Relaxed structures from a DFT study of the As vacancy at the Ga core of the 30° Shockley partial in GaAs (F-43m)

They can include metastable forms and reference structures, such as a clean host or a free molecule. Learned potentials proposed many of the starting structures, and made any amorphous part.

The defect in the dipole's cell (As287Ga288, charge +3), relaxed in r2SCAN:
575
Lattice="21.4436 -19.6645 0.9696 20.3312 19.6645 -0.8532 0 0 16.0337" pbc="T T T"
As 12.495 9.393 -0.345
Ga 28.724 10.238 -0.301
As 17.199 6.134 -0.174
Ga 26.451 6.963 -0.192
As 19.487 9.4 -0.165
As 26.427 9.407 -0.21
Ga 14.827 10.209 -0.234
Ga 21.802 10.215 -0.159
As 14.85 12.677 -0.221
Ga 24.112 13.484 -0.161
Ga 17.267 3.684 -0.102
Ga 24.215 3.689 -0.071
As 24.154 6.136 -0.139
Ga 19.516 6.948 -0.141
As 21.802 12.668 -0.135
Ga 17.183 13.49 -0.148
As 17.237 15.948 -0.081
As 24.131 15.936 -0.094
As 21.923 2.858 -0.047
Ga 19.571 16.781 -0.048
As 12.979 -0.454 0.149
As 19.764 -0.406 0.09
Ga 15.228 0.414 0.068
Ga 22.068 0.409 0.082
As 17.583 -3.673 0.222
Ga 19.888 -2.856 0.198
As 26.974 -0.338 0.2
As 24.594 -3.655 0.254
Ga 12.997 -2.913 0.289
Ga 26.906 -2.794 0.285
As 29.29 -6.958 0.43
As 31.66 -3.59 0.436
Ga 29.406 0.54 0.389
Ga 10.735 -6.294 0.46
Ga 31.615 -6.124 0.533
As 10.763 -3.887 0.47
As 8.396 -6.997 0.583
Ga 6.098 -2.9 0.706
Ga 34.014 -2.763 0.829
As 6.129 -0.428 0.844
Ga 3.888 0.441 0.944
As 41.168 -0.418 1.06
As 33.898 -0.309 1.133
Ga 38.874 0.421 1.105
As 4.213 2.881 1.189
Ga 6.579 3.675 1.263
As 6.634 6.133 1.373
Ga 34.469 3.749 1.461
As 34.513 6.192 1.508
Ga 8.981 6.905 1.568
Ga 11.327 10.218 1.636
As 11.431 2.804 1.689
As 32.155 2.978 1.651
As 13.692 6.123 1.734
Ga 29.894 7.047 1.671
As 29.891 9.473 1.69
As 9.579 -0.618 1.759
Ga 13.748 3.667 1.81
Ga 27.652 3.714 1.832
As 27.621 6.162 1.806
Ga 16.018 6.942 1.814
As 16 9.401 1.783
As 22.96 9.399 1.844
Ga 18.324 10.215 1.836
Ga 25.267 10.216 1.804
As 25.261 12.664 1.827
As 18.443 2.861 1.929
As 25.378 2.871 1.943
Ga 20.749 3.68 1.941
As 20.682 6.131 1.874
Ga 22.989 6.949 1.864
As 18.336 12.672 1.858
Ga 20.657 13.491 1.878
As 20.7 15.947 1.949
Ga 23.019 16.777 1.938
Ga 25.555 0.426 2.041
Ga 31.541 0.583 2.035
Ga 21.039 -15.951 2.148
As 16.302 -0.41 2.128
As 23.262 -0.411 2.092
Ga 11.768 0.392 2.081
Ga 18.602 0.414 2.092
As 18.721 -16.784 2.169
As 21.104 -13.496 2.236
As 21.065 -3.678 2.212
Ga 16.425 -2.86 2.226
Ga 23.375 -2.862 2.223
Ga 16.494 -12.66 2.289
Ga 23.429 -12.683 2.256
As 16.505 -10.212 2.321
As 23.455 -10.222 2.294
Ga 18.817 -9.397 2.285
Ga 25.782 -9.421 2.347
As 25.776 -6.952 2.333
As 18.801 -6.945 2.277
Ga 14.167 -6.144 2.348
Ga 21.113 -6.131 2.27
As 14.13 -3.694 2.308
Ga 28.108 -6.17 2.417
As 28.066 -3.662 2.351
Ga 9.557 -3.005 2.401
As 30.448 -10.28 2.503
Ga 11.881 -9.414 2.454
As 11.869 -6.978 2.487
Ga 30.456 -3.283 2.479
As 32.794 -6.961 2.565
Ga 7.234 -6.194 2.604
Ga 35.132 -6.159 2.739
As 7.249 -3.751 2.658
Ga 7.482 0.409 2.737
As 35.186 -3.692 2.793
Ga 37.537 -2.878 2.896
As 2.809 -0.423 2.95
Ga 0.524 0.423 2.992
As 37.664 -0.414 3.059
Ga 35.362 0.409 3.066
As 7.793 2.82 3.258
As 35.606 2.869 3.401
Ga 33.38 7.018 3.532
Ga 10.17 3.572 3.615
As 10.163 6.057 3.606
Ga 31.101 3.892 3.659
As 31.049 6.293 3.662
Ga 12.493 6.911 3.713
As 12.495 9.388 3.666
Ga 28.732 10.248 3.716
As 28.844 2.912 3.846
As 17.192 6.128 3.836
Ga 26.454 6.97 3.811
As 19.487 9.4 3.845
As 26.431 9.415 3.8
Ga 14.826 10.209 3.774
As 14.846 12.678 3.785
Ga 24.126 13.495 3.848
As 14.935 2.853 3.859
Ga 17.259 3.674 3.911
Ga 24.212 3.69 3.937
As 24.158 6.138 3.871
Ga 19.511 6.945 3.869
Ga 21.803 10.218 3.851
As 21.811 12.674 3.874
Ga 17.178 13.49 3.861
As 17.226 15.949 3.931
As 24.172 15.952 3.915
As 21.923 2.861 3.961
Ga 19.556 16.779 3.963
As 22.175 -16.783 4.144
As 19.798 -0.411 4.092
As 26.637 -0.447 4.109
Ga 15.073 0.411 4.1
Ga 22.091 0.415 4.083
Ga 24.508 -15.958 4.168
Ga 17.576 -15.947 4.185
Ga 19.951 -12.675 4.247
As 17.595 -3.681 4.228
Ga 19.897 -2.862 4.206
As 12.745 -0.433 4.204
As 17.635 -13.495 4.272
As 24.578 -13.503 4.263
Ga 26.912 -12.704 4.336
As 19.968 -10.22 4.286
Ga 15.358 -9.396 4.337
Ga 22.287 -9.409 4.294
As 15.339 -6.951 4.336
As 22.273 -6.953 4.284
Ga 24.591 -6.15 4.323
Ga 17.644 -6.132 4.282
As 24.545 -3.692 4.254
Ga 12.949 -2.879 4.301
Ga 26.862 -2.897 4.346
As 13.055 -10.22 4.42
As 26.945 -10.24 4.365
As 29.293 -6.972 4.449
Ga 28.773 0.555 4.446
Ga 29.279 -9.451 4.482
Ga 10.674 -6.127 4.479
As 10.642 -3.651 4.494
As 31.696 -3.674 4.543
As 8.385 -6.976 4.598
Ga 31.633 -6.18 4.563
Ga 32.039 0.602 4.618
Ga 6.164 -2.902 4.712
Ga 34.076 -2.845 4.803
As 6.397 -0.438 4.808
Ga 4.066 0.415 4.92
As 34.224 -0.396 5.079
As 41.109 -0.419 5.074
Ga 38.821 0.427 5.103
As 4.238 2.87 5.189
Ga 6.592 3.665 5.257
Ga 34.488 3.76 5.413
As 6.642 6.126 5.37
As 34.524 6.197 5.507
As 32.212 2.912 5.559
Ga 8.984 6.904 5.571
As 11.39 2.78 5.721
As 13.68 6.106 5.748
Ga 29.903 7.027 5.697
As 29.893 9.457 5.706
Ga 11.33 10.209 5.651
Ga 13.729 3.642 5.829
As 27.62 6.157 5.809
Ga 16.009 6.932 5.824
As 15.995 9.394 5.792
Ga 18.321 10.212 5.844
Ga 25.264 10.211 5.814
As 25.255 12.657 5.842
As 18.447 2.86 5.936
Ga 27.648 3.709 5.868
As 20.683 6.129 5.882
Ga 22.989 6.947 5.873
As 22.958 9.397 5.853
As 18.334 12.671 5.864
Ga 20.656 13.492 5.884
Ga 23.022 16.784 5.934
As 25.375 2.859 5.952
Ga 20.751 3.679 5.951
As 20.702 15.95 5.951
As 16.322 -0.417 6.077
As 23.226 -0.423 6.125
As 30.269 -0.376 6.126
Ga 18.614 0.413 6.068
Ga 25.508 0.415 6.136
As 18.706 -16.782 6.17
Ga 21.028 -15.951 6.156
As 21.096 -13.498 6.243
As 21.056 -3.683 6.227
Ga 16.425 -2.867 6.22
Ga 23.365 -2.875 6.243
Ga 16.502 -12.658 6.29
Ga 23.419 -12.682 6.265
As 16.505 -10.211 6.333
As 23.447 -10.227 6.302
Ga 18.817 -9.399 6.296
As 25.769 -6.966 6.341
As 18.796 -6.947 6.291
Ga 14.17 -6.151 6.341
Ga 21.108 -6.137 6.283
As 14.131 -3.701 6.286
Ga 11.636 0.381 6.279
Ga 11.88 -9.425 6.424
Ga 25.773 -9.427 6.358
As 11.871 -6.989 6.427
Ga 28.095 -6.173 6.426
As 28.059 -3.706 6.362
Ga 30.354 -2.84 6.401
As 30.449 -10.282 6.512
As 32.802 -6.978 6.595
Ga 7.228 -6.205 6.629
Ga 9.526 -3.003 6.62
As 7.225 -3.767 6.707
Ga 35.138 -6.169 6.755
As 35.186 -3.701 6.825
Ga 37.533 -2.881 6.915
As 2.833 -0.413 6.894
Ga 7.344 0.43 6.937
Ga 0.537 0.425 6.954
As 37.67 -0.414 7.101
Ga 35.399 0.481 7.098
As 9.517 -0.612 7.252
As 7.755 2.847 7.286
As 35.599 2.917 7.398
Ga 33.381 7.02 7.528
Ga 10.148 3.59 7.638
Ga 31.073 3.745 7.59
As 10.154 6.069 7.618
As 31.083 6.188 7.653
Ga 12.489 6.913 7.725
As 12.496 9.388 7.68
Ga 28.727 10.228 7.727
As 17.198 6.134 7.846
Ga 26.451 6.954 7.823
As 26.428 9.399 7.806
Ga 14.828 10.207 7.785
As 14.85 12.675 7.8
As 14.957 2.85 7.868
As 28.818 2.896 7.876
Ga 17.268 3.683 7.919
As 24.153 6.13 7.88
Ga 19.515 6.946 7.878
As 19.485 9.4 7.854
Ga 21.8 10.215 7.86
As 21.799 12.669 7.884
Ga 17.182 13.49 7.87
Ga 24.109 13.485 7.857
As 24.129 15.938 7.926
As 17.236 15.951 7.942
As 21.92 2.855 7.972
Ga 24.213 3.682 7.953
Ga 19.57 16.783 7.973
As 22.177 -16.783 8.144
As 19.753 -0.411 8.112
As 26.73 -0.423 8.137
Ga 15.231 0.413 8.089
Ga 22.053 0.408 8.114
Ga 29.002 0.464 8.093
Ga 24.513 -15.96 8.168
Ga 17.587 -15.939 8.193
As 17.577 -3.678 8.239
Ga 19.882 -2.862 8.218
As 12.981 -0.455 8.169
As 17.639 -13.489 8.28
As 24.58 -13.505 8.262
Ga 19.955 -12.673 8.257
Ga 26.918 -12.711 8.338
As 19.972 -10.219 8.295
Ga 15.346 -9.397 8.345
Ga 22.289 -9.409 8.304
As 22.277 -6.953 8.294
As 15.322 -6.949 8.346
Ga 17.631 -6.131 8.293
Ga 24.595 -6.148 8.33
As 24.548 -3.69 8.268
Ga 12.997 -2.915 8.307
Ga 26.861 -2.878 8.326
As 13.033 -10.203 8.427
As 26.947 -10.245 8.371
Ga 29.28 -9.445 8.49
As 29.291 -6.966 8.453
Ga 10.734 -6.296 8.479
Ga 31.614 -6.116 8.547
As 10.763 -3.889 8.489
As 31.633 -3.619 8.455
As 8.397 -7.004 8.607
Ga 6.095 -2.898 8.726
Ga 33.998 -2.89 8.817
As 6.124 -0.426 8.863
Ga 3.88 0.442 8.963
As 34.268 -0.42 9.099
As 41.166 -0.415 9.079
Ga 38.874 0.43 9.115
As 4.209 2.882 9.207
Ga 6.576 3.676 9.281
Ga 34.539 3.8 9.441
As 6.632 6.134 9.391
As 34.537 6.226 9.513
Ga 32.223 0.674 9.609
As 32.222 3.053 9.646
Ga 8.979 6.908 9.586
As 11.431 2.804 9.707
Ga 29.919 6.987 9.681
As 29.903 9.428 9.704
Ga 11.323 10.227 9.654
As 9.578 -0.618 9.777
Ga 13.748 3.667 9.829
As 13.691 6.124 9.754
As 27.625 6.157 9.82
Ga 16.017 6.944 9.833
As 15.998 9.403 9.805
Ga 25.267 10.212 9.819
As 25.261 12.661 9.842
As 18.447 2.859 9.949
Ga 27.655 3.715 9.88
As 20.683 6.127 9.893
Ga 22.991 6.945 9.885
As 22.96 9.396 9.86
Ga 18.322 10.216 9.854
As 18.333 12.675 9.878
Ga 20.654 13.493 9.897
As 25.385 2.859 9.962
Ga 20.754 3.676 9.966
As 20.697 15.95 9.97
Ga 23.016 16.779 9.957
As 23.254 -0.417 10.126
Ga 11.768 0.392 10.099
Ga 18.611 0.412 10.123
Ga 25.545 0.415 10.122
As 18.714 -16.778 10.18
Ga 21.037 -15.951 10.164
As 21.058 -3.68 10.232
Ga 16.426 -2.863 10.246
As 16.308 -0.411 10.15
As 30.167 -0.403 10.169
As 21.102 -13.497 10.251
Ga 23.426 -12.685 10.272
Ga 16.518 -12.645 10.3
As 16.51 -10.202 10.337
As 23.451 -10.227 10.31
Ga 18.822 -9.393 10.302
As 25.774 -6.96 10.348
As 18.8 -6.943 10.294
Ga 21.111 -6.132 10.289
As 14.131 -3.698 10.326
Ga 23.367 -2.869 10.251
Ga 25.777 -9.423 10.363
Ga 28.098 -6.153 10.428
Ga 14.167 -6.15 10.365
As 28.075 -3.683 10.355
Ga 9.557 -3.006 10.418
Ga 30.405 -2.872 10.413
As 30.446 -10.278 10.522
Ga 11.882 -9.428 10.468
As 11.869 -6.989 10.503
As 32.786 -6.954 10.582
Ga 7.233 -6.193 10.621
As 7.249 -3.751 10.675
Ga 35.127 -6.169 10.764
As 35.171 -3.7 10.829
Ga 7.48 0.411 10.753
Ga 37.525 -2.888 10.92
As 2.799 -0.421 10.971
Ga 0.512 0.426 11.018
As 37.707 -0.421 11.106
Ga 35.46 0.489 11.139
As 7.792 2.822 11.274
As 35.612 2.928 11.427
Ga 10.17 3.574 11.632
As 10.162 6.06 11.623
Ga 33.395 7.007 11.551
Ga 31.048 3.809 11.697
As 31.078 6.231 11.683
Ga 12.491 6.917 11.731
As 12.492 9.397 11.685
Ga 28.738 10.237 11.72
Ga 26.458 6.97 11.83
As 26.434 9.414 11.813
Ga 14.822 10.214 11.797
As 14.839 12.684 11.815
As 14.937 2.852 11.876
As 28.814 2.905 11.891
Ga 17.26 3.673 11.929
As 17.193 6.127 11.854
As 24.164 6.132 11.889
Ga 19.512 6.944 11.886
As 19.488 9.399 11.861
Ga 21.804 10.218 11.866
As 21.812 12.674 11.889
Ga 17.172 13.491 11.881
Ga 24.126 13.494 11.863
As 24.173 15.951 11.93
As 21.935 2.857 11.984
Ga 24.227 3.682 11.963
As 17.217 15.951 11.956
Ga 19.55 16.78 11.985
As 19.82 -0.408 12.125
Ga 15.073 0.41 12.118
Ga 22.125 0.412 12.136
As 22.169 -16.78 12.164
Ga 24.505 -15.956 12.187
Ga 17.601 -15.932 12.209
As 17.599 -3.68 12.248
Ga 19.902 -2.859 12.23
As 12.746 -0.434 12.22
As 26.717 -0.418 12.16
Ga 28.97 0.479 12.152
As 17.644 -13.482 12.292
As 24.577 -13.501 12.28
Ga 19.96 -12.668 12.266
As 19.973 -10.214 12.304
Ga 22.291 -9.404 12.31
As 22.278 -6.948 12.301
Ga 17.646 -6.131 12.302
Ga 24.597 -6.142 12.335
As 24.553 -3.684 12.275
Ga 12.95 -2.881 12.317
Ga 26.869 -2.873 12.322
Ga 26.912 -12.699 12.353
As 13.056 -10.228 12.438
As 26.945 -10.235 12.382
Ga 15.36 -9.398 12.356
As 15.34 -6.953 12.354
Ga 29.278 -9.434 12.497
As 29.291 -6.956 12.458
Ga 10.676 -6.131 12.494
As 10.643 -3.655 12.51
As 31.641 -3.622 12.484
As 8.388 -6.984 12.607
Ga 31.615 -6.114 12.554
Ga 6.164 -2.9 12.727
Ga 34.002 -2.879 12.831
As 6.395 -0.436 12.823
Ga 4.066 0.417 12.937
As 34.272 -0.411 13.108
As 41.101 -0.418 13.11
Ga 38.813 0.432 13.167
As 4.239 2.872 13.205
Ga 6.592 3.668 13.274
As 6.643 6.13 13.386
Ga 34.532 3.797 13.482
As 34.541 6.226 13.541
Ga 32.223 0.673 13.647
Ga 8.985 6.911 13.587
As 11.39 2.781 13.737
As 32.218 3.062 13.702
Ga 29.904 7.028 13.701
As 29.898 9.458 13.71
Ga 11.324 10.231 13.665
Ga 13.728 3.643 13.844
As 13.68 6.107 13.763
As 27.623 6.17 13.829
Ga 16.009 6.933 13.84
As 15.996 9.394 13.808
Ga 25.266 10.211 13.828
Ga 27.66 3.729 13.896
As 20.684 6.13 13.898
Ga 22.991 6.948 13.887
As 22.959 9.397 13.867
Ga 18.322 10.211 13.86
As 18.335 12.67 13.88
As 25.257 12.657 13.856
Ga 20.657 13.491 13.899
Ga 23.024 16.783 13.95
As 18.449 2.861 13.952
As 25.396 2.863 13.979
Ga 20.755 3.68 13.968
As 20.705 15.947 13.966
As 16.324 -0.416 14.094
Ga 18.616 0.413 14.086
As 18.703 -16.777 14.203
Ga 21.03 -15.948 14.18
As 21.077 -3.669 14.248
Ga 16.426 -2.866 14.238
As 23.321 -0.4 14.17
As 30.158 -0.368 14.207
Ga 25.65 0.424 14.207
As 21.098 -13.494 14.264
Ga 23.421 -12.677 14.284
Ga 16.52 -12.642 14.316
As 23.451 -10.22 14.319
Ga 18.827 -9.387 14.315
As 18.807 -6.936 14.31
Ga 21.121 -6.124 14.301
As 14.132 -3.7 14.303
Ga 23.389 -2.852 14.266
Ga 11.635 0.382 14.294
As 16.515 -10.198 14.354
Ga 11.884 -9.424 14.441
Ga 25.776 -9.417 14.374
As 11.873 -6.988 14.443
As 25.776 -6.954 14.355
Ga 14.172 -6.149 14.358
Ga 28.099 -6.147 14.433
As 28.071 -3.678 14.361
Ga 30.377 -2.83 14.404
As 30.448 -10.273 14.526
As 32.789 -6.946 14.591
Ga 7.229 -6.205 14.638
Ga 9.527 -3.003 14.634
As 7.226 -3.768 14.719
Ga 35.125 -6.146 14.782
As 35.154 -3.674 14.861
Ga 37.512 -2.879 14.937
As 2.838 -0.414 14.911
Ga 0.545 0.425 14.977
Ga 7.345 0.431 14.952
As 37.622 -0.414 15.156
As 9.517 -0.612 15.266
Ga 35.322 0.453 15.265
As 7.756 2.848 15.301
As 35.594 2.902 15.46
As 10.155 6.07 15.632
Ga 33.388 7.043 15.568
Ga 10.149 3.591 15.653
Ga 31.033 3.866 15.749
As 31.074 6.277 15.688
Ga 12.489 6.916 15.738
As 14.957 2.851 15.882
As 28.827 2.903 15.883
As 22.181 -16.782 16.164
Ga 24.516 -15.958 16.185
Ga 17.582 -15.942 16.23
As 17.638 -13.489 16.307
As 24.583 -13.503 16.28
Ga 19.956 -12.669 16.279
As 19.978 -10.213 16.313
Ga 22.297 -9.396 16.321
As 22.294 -6.937 16.311
Ga 17.636 -6.124 16.31
Ga 24.615 -6.12 16.342
Ga 26.919 -12.709 16.356
As 13.04 -10.184 16.449
As 26.948 -10.241 16.387
Ga 15.353 -9.385 16.366
As 15.327 -6.939 16.365
Ga 29.281 -9.443 16.507
